Relaxed structures: Cmcm SnSe(010) on Pnma SrHfO3(010)

2 cells of SnSe(010) on 1 of SrHfO3(010), with [10-1] along [001]; the film is strained by −3.5% and −4.2% in the plane and +2.2% along its normal. The learned potential PET-MAD placed the film on the substrate, for up to three pairs of terminations. DFT then relaxed up to 6 Å on each side of the interface, with the rest of the substrate held and the rest of the film rigid, and the same atoms of each slab alone.

The strained slab of Cmcm SnSe(010) alone (16 Se and 16 Sn atoms), relaxed in r2SCAN+rVV10:
32
Lattice="5.7614 0 0 0 5.779 0 0 0 34.56" pbc="T T F"
Sn 2.998 0.08 6.659
Sn 0.117 2.97 6.659
Se 0.164 0.137 7.175
Se 3.045 3.027 7.175
Se 3.037 0.126 9.379
Se 0.156 3.016 9.379
Sn 0.071 0.025 9.897
Sn 2.952 2.914 9.897
Sn 1.489 1.476 12.708
Sn 4.37 4.366 12.708
Se 4.463 1.556 13.096
Se 1.582 4.445 13.096
Se 1.583 1.554 15.465
Se 4.463 4.443 15.465
Sn 4.376 1.468 15.851
Sn 1.495 4.358 15.851
Sn 2.93 0.032 18.704
Sn 0.049 2.921 18.704
Se 0.142 0.111 19.091
Se 3.022 3.001 19.091
Se 3.023 0.109 21.46
Se 0.142 2.998 21.46
Sn 0.055 0.024 21.847
Sn 2.936 2.913 21.847
Sn 1.474 1.47 24.712
Sn 4.355 4.36 24.712
Se 4.469 1.572 25.134
Se 1.588 4.462 25.134
Se 1.602 1.583 27.451
Se 4.483 4.473 27.451
Sn 4.417 1.518 27.873
Sn 1.537 4.407 27.873

The interface (10 Hf, 30 O, 16 Se, 16 Sn and 10 Sr atoms), relaxed in r2SCAN+rVV10:
82
Lattice="5.7614 0 0 0 5.779 0 0 0 56" pbc="T T F"
O 4.414 4.239 6.844
O 4.234 1.351 6.851
Hf 5.706 0.008 7.1
Hf 2.937 2.899 7.1
O 1.383 1.493 7.281
O 1.503 4.384 7.282
Sr 2.836 0.076 8.913
Sr 0.044 2.965 8.91
O 3.25 2.837 9.039
O 5.396 5.722 9.038
O 1.238 1.646 10.78
O 1.643 4.537 10.783
Hf 2.87 2.878 11.085
Hf 0.008 5.767 11.085
O 4.139 1.263 11.363
O 4.503 4.152 11.363
O 0.393 0.079 13.108
Sr 5.731 2.748 13.108
O 2.488 2.969 13.108
Sr 2.91 5.638 13.108
O 4.139 1.263 14.854
O 4.503 4.152 14.854
Hf 0 0 15.145
Hf 2.881 2.889 15.145
O 1.258 1.627 15.437
O 1.622 4.516 15.437
Sr 2.851 0.141 17.182
O 3.273 2.81 17.182
Sr 0.03 3.031 17.182
O 5.369 5.7 17.182
O 1.258 1.627 18.927
O 1.622 4.516 18.927
Hf 0 0 19.218
Hf 2.881 2.889 19.218
O 4.139 1.263 19.51
O 4.503 4.152 19.51
Sr 5.739 2.743 21.238
Sr 2.907 5.631 21.243
O 0.386 0.082 21.258
O 2.494 2.976 21.253
O 4.097 1.219 23.034
O 4.55 4.112 23.026
Hf 0.009 0.017 23.308
Hf 2.876 2.908 23.322
O 1.206 1.678 23.551
O 1.669 4.572 23.567
Sr 2.947 0.212 25.225
Sr 5.71 3.086 25.186
O 3.235 2.753 25.32
O 5.398 5.646 25.348
Sn 0.292 0.454 27.579
Sn 3.3 3.404 27.915
Se 0.53 3.619 28.177
Se 3.464 0.715 28.267
Se 0.566 0.706 30.565
Se 3.401 3.567 30.742
Sn 3.267 0.534 31.109
Sn 0.403 3.392 31.073
Sn 4.815 2.115 33.894
Sn 1.934 5.005 33.894
Se 2.027 2.195 34.282
Se 4.908 5.084 34.282
Se 4.908 2.192 36.651
Se 2.028 5.082 36.651
Sn 1.94 2.107 37.037
Sn 4.821 4.997 37.037
Sn 0.494 0.67 39.89
Sn 3.375 3.56 39.89
Se 3.467 0.75 40.278
Se 0.587 3.639 40.278
Se 0.587 0.748 42.647
Se 3.468 3.637 42.647
Sn 3.381 0.662 43.033
Sn 0.5 3.552 43.033
Sn 4.8 2.109 45.899
Sn 1.919 4.999 45.899
Se 2.033 2.211 46.32
Se 4.913 5.101 46.32
Se 4.928 2.222 48.638
Se 2.047 5.112 48.638
Sn 1.982 2.157 49.06
Sn 4.862 5.046 49.06
